Computed properties of CsKBr2 (P-3m1)

The formula and the starting structure were drawn at random, so another structure may well be more stable.

Structure relaxed by PBEsol in the program VASP. Also run on that structure: G0W0@PBE (ABINIT). Relaxed separately: the machine-learned potential PET-OMat-S and r2SCAN (VASP).

The G0W0@PBE gap is rough, as its k-mesh is coarse. The formation energy's elemental references include the Br2 molecule.

The crystal is trigonal (P-3m1). Its primitive cell in POSCAR format:
CsKBr2
1.0
-2.3624 4.0918 0
-2.3624 -4.0918 0
0 0 8.3981
K Br Cs
1 2 1
Direct
0 0 0.5
0.6667 0.3333 0.2735
0.3333 0.6667 0.7265
0 0 0

Property | Method and value
Band gap (eV) | PBEsol gives 4.24, G0W0@PBE gives 6.65, r2SCAN gives 4.86
Formation energy (eV/atom) | PBEsol gives −1.844, PET-OMat-S gives −1.860, r2SCAN gives −2.062
Volume per atom (Å³) | PBEsol gives 40.59, PET-OMat-S gives 43.79, r2SCAN gives 42.01
Mean static permittivity | PBEsol gives 5.7
Bulk modulus (GPa) | PBEsol gives 13, PET-OMat-S gives 12
Harmonic-mean electron mass (m_e) | PBEsol gives 0.369, r2SCAN gives 0.396
Harmonic-mean hole mass (m_e) | PBEsol gives 1.39, r2SCAN gives 1.58
Mean electronic permittivity | PBEsol gives 2.67
Shear modulus (GPa) | PBEsol gives 6, PET-OMat-S gives 6

In PBEsol the gap is direct; the valence edge is mainly Br p.

At 0 K, PBEsol finds no imaginary vibration at the zone centre.

Computing times, on virtual CPUs of a shared server
Method | k-points | One run
PBEsol (VASP) | 7×7×3 | not given
r2SCAN (VASP) | 7×7×3 | not given
HSE06+D3(BJ) (VASP) | 4×4×2 | not given
G0W0@PBE (ABINIT) | 3×3×2 | 6.9 min on 6 CPUs
PET-OMat-S | n/a | under 1 s on 1 CPU
One run is the wall time to compute the 4-atom cell from scratch, at fixed geometry with those k-points, plus any analysis of its bands, orbitals and charges, which differs between methods.